Relaxed surfaces of V3TcB4 (Imm2)

Miller indices refer to the conventional cell with roughly a = 3.0 Å, b = 3.0 Å, c = 16.2 Å. A slab's termination, or an adsorbate's site, needn't be the most stable one. Unless it was free, the lattice is the bulk crystal's, which may come from another functional.

A (112) slab (20 B, 5 Tc and 15 V atoms), relaxed in RPBE with the first 20 atoms held:
40
Lattice="4.2842 0 0 0.0133 8.4764 0 0 0 23.6551" pbc="T T F"
B 0.013 0.569 6.094
B 3.208 4.814 6.09
V 2.18 1.152 6.336
V 1.044 5.405 6.303
B 2.135 3.518 6.558
B 1.092 7.727 6.638
Tc 4.279 2.824 6.727
V 3.238 7.04 6.686
B 1.077 4.238 8.131
B 2.141 8.382 8.093
V 4.281 0.568 8.31
V 3.202 4.9 8.323
Tc 2.129 2.232 8.709
V 1.064 6.503 8.717
B 4.271 2.994 8.907
B 3.207 7.155 8.887
B 3.193 3.701 10.199
B 4.271 7.847 10.175
V 2.115 0.038 10.349
V 1.051 4.334 10.364
Tc 4.262 1.682 10.788
V 3.185 5.953 10.783
B 2.116 2.439 10.969
B 1.049 6.606 10.957
B 1.033 3.147 12.278
B 2.118 7.296 12.257
V 3.169 3.796 12.461
V 4.26 7.966 12.471
Tc 2.123 1.148 12.787
V 1.029 5.406 12.846
B 3.183 6.072 13.04
B 4.24 1.909 13.066
V 1.042 3.243 14.489
B 4.236 6.737 14.527
V 2.102 7.428 14.477
Tc 4.253 0.608 14.723
B 3.171 2.582 14.663
V 3.128 4.856 14.836
B 1.022 5.446 15.047
B 2.111 1.217 15.069

A (112) slab (20 B, 5 Tc and 15 V atoms), relaxed in RPBE with the first 20 atoms held:
40
Lattice="4.2842 0 0 0.0133 8.4764 0 0 0 23.6551" pbc="T T F"
B 2.113 1.222 6.097
B 1.025 5.454 6.118
V 3.13 4.863 6.329
Tc 4.256 0.612 6.446
B 3.174 2.589 6.497
B 4.237 6.745 6.646
V 1.046 3.249 6.675
V 2.102 7.436 6.691
B 4.244 1.914 8.098
B 3.185 6.078 8.123
V 1.033 5.411 8.317
Tc 2.124 1.152 8.376
V 3.18 3.792 8.718
V 4.258 7.973 8.733
B 1.038 3.159 8.883
B 2.115 7.306 8.907
B 2.115 2.452 10.175
B 1.051 6.614 10.195
Tc 4.258 1.691 10.374
V 3.193 5.962 10.365
V 2.123 0.051 10.806
V 1.047 4.341 10.792
B 3.195 3.7 10.959
B 4.273 7.854 10.979
B 4.271 2.99 12.273
B 3.202 7.164 12.269
Tc 2.122 2.244 12.47
V 1.058 6.518 12.463
V 3.199 4.906 12.838
V 4.279 0.575 12.852
B 1.073 4.248 13.032
B 2.14 8.392 13.067
Tc 4.276 2.835 14.444
V 3.234 7.051 14.476
B 1.089 7.738 14.526
B 2.131 3.529 14.612
V 2.177 1.161 14.829
V 1.04 5.417 14.862
B 0.009 0.579 15.069
B 3.205 4.826 15.073

A (112) slab with CO added as an adsorbate (40 B, 1 C, 1 O, 10 Tc and 30 V atoms), relaxed in RPBE with the first 40 atoms held:
82
Lattice="-8.5685 0 0 4.2709 -8.4764 0 0 0 23.6551" pbc="T T F"
B -4.285 -7.907 6.094
B -0.001 -7.907 6.094
B -5.373 -3.663 6.09
B -1.089 -3.663 6.09
V -2.118 -7.324 6.336
V 2.166 -7.324 6.336
V -3.254 -3.071 6.303
V 1.03 -3.071 6.303
B -2.163 -4.958 6.558
B 2.121 -4.958 6.558
B -7.49 -0.75 6.638
B -3.206 -0.75 6.638
Tc -4.303 -5.652 6.727
Tc -0.018 -5.652 6.727
V -5.344 -1.436 6.686
V -1.06 -1.436 6.686
B -3.221 -4.239 8.131
B 1.063 -4.239 8.131
B -6.441 -0.095 8.093
B -2.157 -0.095 8.093
V -4.301 -7.908 8.31
V -0.017 -7.908 8.31
V -5.38 -3.577 8.323
V -1.096 -3.577 8.323
Tc -2.169 -6.244 8.709
Tc 2.115 -6.244 8.709
V -7.517 -1.973 8.717
V -3.233 -1.973 8.717
B -4.311 -5.483 8.907
B -0.027 -5.483 8.907
B -5.375 -1.321 8.887
B -1.091 -1.321 8.887
B -5.389 -4.776 10.199
B -1.104 -4.776 10.199
B -4.311 -0.629 10.175
B -0.027 -0.629 10.175
V -2.182 -8.439 10.349
V 2.102 -8.439 10.349
V -3.246 -4.143 10.364
V 1.038 -4.143 10.364
Tc -4.319 -6.794 10.781
Tc -0.038 -6.793 10.794
V -5.395 -2.523 10.78
V -1.111 -2.523 10.782
B -2.184 -6.036 10.97
B 2.106 -6.038 10.971
B -7.53 -1.87 10.953
B -3.249 -1.869 10.957
B -3.266 -5.326 12.278
B 1.021 -5.333 12.275
B -6.462 -1.181 12.258
B -2.18 -1.177 12.26
V -0.039 -0.523 12.437
V -5.413 -4.68 12.459
V -1.129 -4.679 12.46
V -4.323 -0.511 12.473
Tc -2.205 -7.329 12.804
Tc 2.148 -7.335 12.806
V -3.269 -3.068 12.847
V 1.017 -3.068 12.838
B -5.397 -2.404 13.036
B -1.115 -2.4 13.039
B -0.057 -6.568 13.062
B -4.344 -6.547 13.07
V -3.251 -5.218 14.487
V 1.027 -5.23 14.481
B -4.348 -1.741 14.526
B -0.063 -1.742 14.491
V -6.475 -1.054 14.475
V -2.201 -1.056 14.48
B -5.412 -5.876 14.615
Tc -0.042 -7.866 14.718
B -1.12 -5.883 14.67
Tc -4.32 -7.868 14.832
V -5.457 -3.614 14.838
V -1.168 -3.621 14.831
B -3.273 -3.025 15.049
B 1.005 -3.024 15.039
B -2.164 -7.245 15.067
B 2.07 -7.219 15.066
C -4.37 -8.124 16.79
O -4.396 -8.254 17.942

A (112) slab with CO added as an adsorbate (40 B, 1 C, 1 O, 10 Tc and 30 V atoms), relaxed in RPBE with the first 40 atoms held:
82
Lattice="-8.5685 0 0 4.2709 -8.4764 0 0 0 23.6551" pbc="T T F"
B -2.185 -7.254 6.097
B 2.1 -7.254 6.097
B -3.273 -3.023 6.118
B 1.012 -3.023 6.118
V -5.451 -3.614 6.329
V -1.167 -3.614 6.329
Tc -4.326 -7.865 6.446
Tc -0.042 -7.865 6.446
B -5.408 -5.888 6.497
B -1.124 -5.888 6.497
B -4.345 -1.731 6.646
B -0.061 -1.731 6.646
V -3.252 -5.228 6.675
V 1.032 -5.228 6.675
V -6.48 -1.041 6.691
V -2.195 -1.041 6.691
B -4.338 -6.563 8.098
B -0.054 -6.563 8.098
B -5.397 -2.398 8.123
B -1.112 -2.398 8.123
V -3.264 -3.065 8.317
V 1.02 -3.065 8.317
Tc -2.173 -7.325 8.376
Tc 2.111 -7.325 8.376
V -5.402 -4.684 8.718
V -1.118 -4.684 8.718
V -4.324 -0.503 8.733
V -0.04 -0.503 8.733
B -3.26 -5.317 8.883
B 1.024 -5.317 8.883
B -6.466 -1.171 8.907
B -2.182 -1.171 8.907
B -2.182 -6.024 10.175
B 2.102 -6.024 10.175
B -7.531 -1.862 10.195
B -3.246 -1.862 10.195
Tc -4.324 -6.785 10.374
Tc -0.04 -6.785 10.374
V -5.389 -2.515 10.365
V -1.104 -2.515 10.365
V -2.178 -8.427 10.808
V 2.11 -8.43 10.806
V -3.248 -4.139 10.794
V 1.034 -4.138 10.792
B -5.391 -4.78 10.961
B -1.102 -4.78 10.959
B -4.309 -0.619 10.981
B -0.025 -0.625 10.981
B -4.312 -5.49 12.273
B -0.027 -5.486 12.251
B -5.381 -1.312 12.267
B -1.095 -1.321 12.269
Tc -2.159 -6.231 12.489
Tc 2.095 -6.238 12.479
V -7.525 -1.969 12.466
V -3.24 -1.963 12.458
V -5.389 -3.575 12.827
V -4.303 -7.906 12.857
V -0.021 -7.898 12.854
V -1.093 -3.592 12.851
B -3.225 -4.233 13.028
B 1.051 -4.254 13.057
B -6.448 -0.083 13.066
B -2.158 -0.086 13.057
Tc -4.312 -5.641 14.44
B 2.129 -4.913 14.52
V -5.36 -1.43 14.471
V -1.063 -1.415 14.475
B -3.206 -0.758 14.522
B -7.496 -0.738 14.535
Tc -0.019 -5.66 14.602
B -2.193 -4.917 14.574
V -2.143 -7.336 14.844
V 2.174 -7.348 14.833
V -3.271 -3.057 14.854
V 1.029 -3.021 14.852
B -0.026 -7.972 15.041
B -4.29 -7.899 15.08
B -5.376 -3.657 15.069
B -1.129 -3.595 15.057
C 0.055 -5.729 16.552
O 0.106 -5.746 17.714

A (001) slab (8 B, 2 Tc and 6 V atoms), relaxed in RPBE with the first 8 atoms held:
16
Lattice="3.02 0 0 0 3.0388 0 0 0 29.2539" pbc="T T F"
Tc 0 0 6.183
B 1.51 1.519 6.746
B 1.51 0 7.798
V 0 1.519 8.49
V 1.51 0 10.164
B 0 1.519 10.838
B 1.51 1.519 11.833
V 0 0 12.523
Tc 1.51 1.519 14.232
B 0 0 15.017
B 0 1.519 16.027
V 1.51 0 16.675
V 0 1.519 18.371
B 1.51 0 19.058
B 0 0 20.045
V 1.51 1.519 20.682

A (001) slab with CO added as an adsorbate (32 B, 1 C, 1 O, 8 Tc and 24 V atoms), relaxed in RPBE with the first 32 atoms held:
66
Lattice="0 6.0776 0 -6.04 -3.0388 0 0 0 29.2539" pbc="T T F"
Tc -3.02 0 6.183
Tc 0 0 6.183
Tc -3.02 3.039 6.183
Tc 0 3.039 6.183
B -4.53 -1.519 6.746
B -4.53 1.519 6.746
B -1.51 1.519 6.746
B -1.51 4.558 6.746
B -4.53 0 7.798
B -1.51 0 7.798
B -4.53 3.039 7.798
B -1.51 3.039 7.798
V -3.02 -1.519 8.49
V -3.02 1.519 8.49
V 0 1.519 8.49
V 0 4.558 8.49
V -4.53 0 10.164
V -1.51 0 10.164
V -4.53 3.039 10.164
V -1.51 3.039 10.164
B -3.02 -1.519 10.838
B -3.02 1.519 10.838
B 0 1.519 10.838
B 0 4.558 10.838
B -4.53 -1.519 11.833
B -4.53 1.519 11.833
B -1.51 1.519 11.833
B -1.51 4.558 11.833
V -3.02 0 12.523
V 0 0 12.523
V -3.02 3.039 12.523
V 0 3.039 12.523
Tc -4.522 -1.521 14.232
Tc -4.522 1.523 14.231
Tc -1.505 1.519 14.232
Tc -1.505 4.561 14.232
B -6.031 0.001 15.01
B -3.013 0.001 15.018
B -6.033 3.04 15.018
B -3.01 3.04 15.018
B -6.03 -1.517 16.024
B -6.03 1.52 16.024
B -3.01 1.52 16.033
B -3.01 4.56 16.033
V -4.518 0.002 16.671
V -1.501 0.002 16.68
V -4.516 3.04 16.677
V -1.499 3.04 16.669
V -6.018 -1.546 18.358
V -6.018 1.55 18.358
V -3.007 1.525 18.391
V -3.007 4.557 18.391
B -4.494 0.002 19.004
B -1.52 3.041 18.995
B -1.488 0.002 19.074
B -4.514 3.041 19.083
B -6.038 0.002 19.874
B -2.988 0.002 20.043
B -6.021 3.041 20.078
B -3.035 3.041 20.082
V -4.589 -1.399 20.739
V -4.589 1.403 20.739
V -1.441 1.611 20.695
V -1.441 4.472 20.695
C -0.132 3.041 21.544
O -4.98 0.002 22.25
